Relaxed structures from a DFT study of BF3 adsorbed on a free sheet of graphene

They can include metastable forms and reference structures, such as a clean host or a free molecule. Learned potentials proposed many of the starting structures, and made any amorphous part.

A slab (BC50F3), relaxed in r2SCAN+rVV10 with the first atom held:
54
Lattice="12.2736 0 0 -6.1368 10.6293 0 0 0 17" pbc="T T F"
C 0 0 5.001
C 2.455 0 5.003
C 4.91 0 5.011
C 7.364 0 5.01
C 9.818 0 5.003
C 0 1.419 5
C 2.455 1.417 5.005
C 4.909 1.417 5.011
C 7.364 1.417 5.011
C 9.819 1.417 5.004
C -1.228 2.126 5.003
C 1.228 2.126 5.003
C 3.682 2.126 5.01
C 6.137 2.126 5.012
C 8.592 2.126 5.009
C -1.227 3.543 5.008
C 1.228 3.543 5.008
C 3.682 3.543 5.011
C 6.137 3.543 5.012
C 8.592 3.543 5.011
C -2.455 4.252 5.011
C 0 4.252 5.01
C 2.455 4.252 5.011
C 4.909 4.252 5.012
C 7.364 4.252 5.012
C -2.455 5.669 5.012
C 0 5.669 5.012
C 2.455 5.669 5.012
C 4.91 5.669 5.011
C 7.364 5.669 5.011
C -3.682 6.377 5.011
C -1.227 6.378 5.012
C 1.227 6.378 5.012
C 3.682 6.377 5.01
C 6.137 6.378 5.009
C -3.682 7.795 5.008
C -1.227 7.795 5.012
C 1.227 7.795 5.012
C 3.682 7.795 5.008
C 6.137 7.795 5.004
C -4.909 8.503 5.003
C -2.455 8.503 5.01
C 0 8.503 5.012
C 2.455 8.503 5.009
C 4.909 8.503 5.003
C -4.908 9.92 5
C -2.454 9.921 5.008
C 0 9.921 5.012
C 2.455 9.921 5.008
C 4.908 9.92 5
B 0.002 0.003 7.984
F 1.137 0.663 8.005
F 11.136 0.656 8.005
F 6.143 9.319 8.005

A slab (BC50F3), relaxed in r2SCAN+rVV10 with the first atom held:
54
Lattice="12.2736 0 0 -6.1368 10.6293 0 0 0 17" pbc="T T F"
C 0 0 5.001
C 2.454 0.001 5.014
C 4.909 0.001 5.023
C 7.364 0.001 5.021
C 9.818 0 5.009
C 0.001 1.417 5.002
C 2.455 1.418 5.014
C 4.909 1.418 5.022
C 7.364 1.418 5.02
C 9.817 1.417 5.007
C -1.228 2.127 5.006
C 1.228 2.127 5.008
C 3.682 2.127 5.02
C 6.136 2.127 5.023
C 8.591 2.127 5.014
C -1.228 3.545 5.009
C 1.227 3.544 5.013
C 3.682 3.544 5.022
C 6.137 3.544 5.023
C 8.591 3.544 5.016
C -2.456 4.253 5.015
C 0 4.253 5.013
C 2.454 4.252 5.02
C 4.909 4.252 5.024
C 7.364 4.252 5.022
C -2.455 5.67 5.02
C 0 5.67 5.02
C 2.454 5.67 5.022
C 4.909 5.67 5.023
C 7.364 5.67 5.022
C -3.683 6.378 5.021
C -1.228 6.378 5.021
C 1.227 6.378 5.022
C 3.682 6.378 5.023
C 6.137 6.378 5.022
C -3.682 7.795 5.02
C -1.228 7.795 5.023
C 1.227 7.795 5.024
C 3.682 7.796 5.02
C 6.137 7.796 5.017
C -4.91 8.504 5.015
C -2.455 8.504 5.021
C 0 8.504 5.024
C 2.454 8.504 5.021
C 4.909 8.504 5.015
C -4.909 9.921 5.009
C -2.455 9.921 5.02
C 0 9.921 5.024
C 2.454 9.921 5.018
C 4.909 9.921 5.007
F 11.091 0.81 8.011
B -1.225 2.123 7.992
F 9.891 2.742 8.016
F -0.11 2.816 8.013

A slab (BC50F3), relaxed in r2SCAN+rVV10 with the first atom held:
54
Lattice="12.2736 0 0 -6.1368 10.6293 0 0 0 17" pbc="T T F"
C 0 0 5.001
C 2.454 0.001 5.001
C 4.91 0.001 5.006
C 7.364 0 5.013
C 9.819 0 5.01
C 0 1.417 5.006
C 2.455 1.417 5.007
C 4.91 1.417 5.012
C 7.364 1.417 5.015
C 9.819 1.417 5.012
C -1.227 2.126 5.01
C 1.227 2.126 5.009
C 3.682 2.126 5.012
C 6.137 2.126 5.015
C 8.591 2.126 5.015
C -1.227 3.543 5.012
C 1.227 3.543 5.013
C 3.682 3.543 5.016
C 6.137 3.543 5.016
C 8.591 3.543 5.014
C -2.455 4.252 5.012
C 0 4.252 5.013
C 2.455 4.252 5.016
C 4.909 4.252 5.017
C 7.364 4.252 5.015
C -2.455 5.669 5.008
C 0 5.669 5.012
C 2.455 5.669 5.016
C 4.909 5.669 5.015
C 7.364 5.669 5.011
C -3.682 6.377 5.005
C -1.227 6.377 5.006
C 1.227 6.378 5.014
C 3.682 6.378 5.016
C 6.137 6.378 5.011
C -3.684 7.794 5
C -1.226 7.794 5.003
C 1.228 7.795 5.012
C 3.682 7.795 5.013
C 6.137 7.795 5.006
C -4.91 8.504 5
C -2.455 8.503 5.001
C 0.001 8.504 5.007
C 2.455 8.504 5.013
C 4.909 8.504 5.008
C -4.91 9.921 4.999
C -2.455 9.922 5.001
C 0 9.921 5.008
C 2.455 9.921 5.013
C 4.909 9.921 5.006
F -2.44 7.185 8.004
B -2.462 8.499 7.984
F -3.611 9.136 8.003
F -1.336 9.175 8.008

A slab (BC50F3), relaxed in r2SCAN+rVV10 with the first atom held:
54
Lattice="12.2736 0 0 -6.1368 10.6293 0 0 0 17" pbc="T T F"
C 0 0 5.001
C 2.454 0.001 5.002
C 4.909 0.001 5
C 7.364 0.001 4.997
C 9.818 0 4.995
C 0.001 1.417 4.995
C 2.455 1.418 5
C 4.909 1.418 4.999
C 7.364 1.418 4.995
C 9.817 1.417 4.991
C -1.228 2.126 4.992
C 1.228 2.127 4.995
C 3.682 2.127 4.999
C 6.136 2.127 4.997
C 8.591 2.127 4.991
C -1.228 3.545 4.989
C 1.227 3.544 4.994
C 3.682 3.544 4.999
C 6.137 3.544 4.998
C 8.591 3.544 4.992
C -2.455 4.253 4.99
C 0 4.253 4.992
C 2.454 4.252 4.997
C 4.909 4.252 4.999
C 7.364 4.252 4.996
C -2.455 5.67 4.995
C 0 5.67 4.995
C 2.454 5.669 4.998
C 4.909 5.67 5
C 7.364 5.67 4.999
C -3.682 6.378 4.998
C -1.228 6.378 4.996
C 1.227 6.378 4.998
C 3.682 6.378 5
C 6.137 6.378 5.001
C -3.682 7.795 5.001
C -1.228 7.795 4.999
C 1.227 7.795 4.999
C 3.682 7.795 5
C 6.137 7.795 5.003
C -4.91 8.504 5.003
C -2.455 8.504 5.001
C 0 8.504 4.999
C 2.454 8.504 4.999
C 4.909 8.504 5.002
C -4.909 9.921 5.003
C -2.455 9.921 5.001
C 0 9.921 4.999
C 2.454 9.921 4.997
C 4.909 9.921 4.999
F 11.026 0.816 7.998
B 11.036 2.129 7.974
F -0.096 2.777 7.995
F 9.903 2.794 7.993
